Relaxed structures: P6/mmm ScB2(0001) on P63mc AlN(0001)B

4 cells of ScB2(0001) on 4 of AlN(0001)B, with [2-1-10] along [11-20]; the film is strained by −1.3% and −1.3% in the plane and +0.5% along its normal. The learned potential PET-MAD placed the film on the substrate, for up to three pairs of terminations. DFT then relaxed up to 6 Å on each side of the interface, with the rest of the substrate held and the rest of the film rigid, and the same atoms of each slab alone.

The interface (36 Al, 32 B, 36 N and 16 Sc atoms), relaxed in r2SCAN+rVV10:
120
Lattice="6.2031 0 0 3.1016 5.3721 0 0 0 50.4" pbc="T T F"
N 3.1 5.369 7.343
Al 1.361 0.788 8.427
Al 4.839 0.787 8.426
Al 3.099 3.798 8.427
N 3.099 1.789 8.791
Al 6.2 3.582 9.053
N 6.2 1.818 9.26
N 4.672 4.463 9.262
N 7.728 4.463 9.261
Al 3.1 1.791 10.902
Al 6.202 1.767 11.126
Al 4.63 4.489 11.128
Al 7.775 4.49 11.128
N 1.576 0.911 11.652
N 4.624 0.911 11.652
N 3.1 3.551 11.652
N 6.202 3.581 11.669
Al 1.551 0.895 13.555
Al 4.652 0.895 13.555
Al 3.102 3.581 13.555
Al 6.203 3.581 13.555
N 3.102 1.791 14.143
N 6.203 1.791 14.143
N 4.652 4.477 14.143
N 7.754 4.477 14.143
Al 3.102 1.791 16.041
Al 6.203 1.791 16.041
Al 4.652 4.477 16.041
Al 7.754 4.477 16.041
N 1.551 0.895 16.629
N 4.652 0.895 16.629
N 3.102 3.581 16.629
N 6.203 3.581 16.629
Al 1.551 0.895 18.526
Al 4.652 0.895 18.526
Al 3.102 3.581 18.526
Al 6.203 3.581 18.526
N 3.102 1.791 19.115
N 6.203 1.791 19.115
N 4.652 4.477 19.115
N 7.754 4.477 19.115
Al 3.102 1.791 21.012
Al 6.203 1.791 21.012
Al 4.652 4.477 21.012
Al 7.754 4.477 21.012
N 1.551 0.895 21.601
N 4.652 0.895 21.601
N 3.102 3.581 21.601
N 6.203 3.581 21.601
Al 1.551 0.895 23.498
Al 4.652 0.895 23.498
Al 3.102 3.581 23.498
Al 6.203 3.581 23.498
N 3.102 1.791 24.098
N 6.202 1.791 24.097
N 4.652 4.476 24.097
N 7.754 4.477 24.1
Al 3.104 1.792 25.991
Al 6.202 1.791 25.99
Al 4.652 4.475 25.991
Al 7.754 4.477 25.994
N 1.551 0.896 26.569
N 4.653 0.895 26.59
N 3.101 3.582 26.59
N 6.203 3.582 26.586
Al 1.552 0.897 28.441
Al 4.652 0.871 28.491
Al 3.078 3.595 28.491
Al 6.225 3.595 28.485
N 3.091 1.785 29.127
N 6.215 1.786 29.126
N 4.654 4.49 29.125
Sc 0.036 0.022 30.781
Sc 3.072 0.02 30.781
Sc 1.553 2.651 30.781
Sc 4.652 2.687 30.784
B 1.552 0.897 32.454
B 4.655 0.899 32.464
B 3.111 1.797 32.501
B 6.198 1.796 32.504
B 3.105 3.584 32.464
B 6.204 3.583 32.463
B 4.653 4.471 32.504
B 7.758 4.48 32.465
Sc 0.001 0.002 34.255
Sc 3.103 0.003 34.256
Sc 1.553 2.687 34.256
Sc 4.653 2.687 34.272
B 1.553 0.897 36.021
B 4.654 0.897 36.021
B 3.103 1.793 36.021
B 6.205 1.793 36.021
B 3.103 3.583 36.021
B 6.205 3.583 36.021
B 4.654 4.479 36.021
B 7.756 4.479 36.021
Sc 0.002 0.002 37.795
Sc 3.103 0.002 37.795
Sc 1.552 2.688 37.795
Sc 4.654 2.688 37.795
B 1.554 0.893 39.558
B 4.655 0.893 39.558
B 3.103 1.789 39.557
B 6.205 1.789 39.557
B 3.104 3.579 39.558
B 6.206 3.579 39.558
B 4.654 4.475 39.557
B 7.756 4.475 39.557
Sc 1.55 2.684 41.369
Sc 4.652 2.684 41.369
Sc 3.101 5.37 41.369
Sc 6.203 5.37 41.369
B 1.549 0.891 43.019
B 4.651 0.891 43.019
B 3.102 1.788 43.019
B 6.204 1.788 43.019
B 3.1 3.577 43.019
B 6.201 3.577 43.019
B 4.653 4.474 43.019
B 7.754 4.474 43.019

The slab of P63mc AlN(0001)B alone (36 Al and 36 N atoms), relaxed in r2SCAN+rVV10:
72
Lattice="6.2031 0 0 3.1016 5.3721 0 0 0 35.84" pbc="T T F"
N 3.1 5.369 7.113
Al 1.361 0.788 8.197
Al 4.839 0.787 8.196
Al 3.099 3.798 8.197
N 3.099 1.789 8.561
Al 6.2 3.582 8.823
N 6.2 1.818 9.03
N 4.672 4.463 9.032
N 7.728 4.463 9.031
Al 3.1 1.791 10.672
Al 6.202 1.767 10.896
Al 4.63 4.489 10.898
Al 7.775 4.49 10.897
N 1.576 0.911 11.421
N 4.624 0.911 11.421
N 3.1 3.551 11.422
N 6.202 3.581 11.439
Al 1.551 0.895 13.324
Al 4.652 0.895 13.324
Al 3.102 3.581 13.324
Al 6.203 3.581 13.324
N 3.102 1.791 13.913
N 6.203 1.791 13.913
N 4.652 4.477 13.913
N 7.754 4.477 13.913
Al 3.102 1.791 15.81
Al 6.203 1.791 15.81
Al 4.652 4.477 15.81
Al 7.754 4.477 15.81
N 1.551 0.895 16.399
N 4.652 0.895 16.399
N 3.102 3.581 16.399
N 6.203 3.581 16.399
Al 1.551 0.895 18.296
Al 4.652 0.895 18.296
Al 3.102 3.581 18.296
Al 6.203 3.581 18.296
N 3.102 1.791 18.885
N 6.203 1.791 18.885
N 4.652 4.477 18.885
N 7.754 4.477 18.885
Al 3.102 1.791 20.782
Al 6.203 1.791 20.782
Al 4.652 4.477 20.782
Al 7.754 4.477 20.782
N 1.551 0.895 21.371
N 4.652 0.895 21.371
N 3.102 3.581 21.371
N 6.203 3.581 21.371
Al 1.551 0.895 23.268
Al 4.652 0.895 23.268
Al 3.102 3.581 23.268
Al 6.203 3.581 23.268
N 7.754 4.477 23.843
N 3.106 1.793 23.855
N 6.199 1.793 23.855
N 4.652 4.472 23.855
Al 7.754 4.477 25.728
Al 3.077 1.777 25.764
Al 6.227 1.777 25.764
Al 4.652 4.505 25.764
N 1.551 0.895 26.295
N 4.652 0.871 26.329
N 3.08 3.594 26.329
N 6.225 3.594 26.329
Al 4.652 1.122 28.201
Al 3.297 3.469 28.201
Al 6.007 3.469 28.201
Al 1.55 0.895 28.264
N 3.082 1.78 28.708
N 6.222 1.78 28.707
N 4.652 4.499 28.707

The strained slab of P6/mmm ScB2(0001) alone (32 B and 16 Sc atoms), relaxed in r2SCAN+rVV10:
48
Lattice="6.2031 0 0 3.1016 5.3721 0 0 0 25.6" pbc="T T F"
Sc 3.104 0.006 6.659
Sc 6.205 0.006 6.659
Sc 4.655 2.692 6.659
Sc 7.756 2.692 6.659
B 1.552 0.9 8.39
B 4.653 0.9 8.39
B 3.105 1.797 8.391
B 6.207 1.797 8.391
B 3.103 3.587 8.39
B 6.204 3.587 8.39
B 4.655 4.482 8.391
B 7.757 4.482 8.39
Sc 3.104 0.005 10.176
Sc 6.205 0.005 10.176
Sc 4.654 2.691 10.176
Sc 7.756 2.691 10.176
B 1.553 0.901 11.937
B 4.655 0.901 11.937
B 3.104 1.796 11.937
B 6.206 1.796 11.937
B 3.104 3.587 11.937
B 6.206 3.587 11.937
B 4.655 4.482 11.937
B 7.756 4.482 11.937
Sc 0.003 0.005 13.711
Sc 3.104 0.005 13.711
Sc 1.553 2.691 13.711
Sc 4.655 2.691 13.711
B 1.555 0.897 15.474
B 4.656 0.897 15.474
B 3.104 1.793 15.474
B 6.206 1.793 15.474
B 3.105 3.583 15.474
B 6.207 3.583 15.474
B 4.655 4.479 15.474
B 7.757 4.479 15.474
Sc 0.001 0.002 17.286
Sc 3.102 0.002 17.286
Sc 1.551 2.688 17.286
Sc 4.653 2.688 17.286
B 1.55 0.895 18.936
B 4.651 0.895 18.936
B 3.103 1.791 18.936
B 6.205 1.791 18.936
B 3.101 3.581 18.936
B 6.202 3.581 18.936
B 4.654 4.477 18.936
B 7.755 4.477 18.936
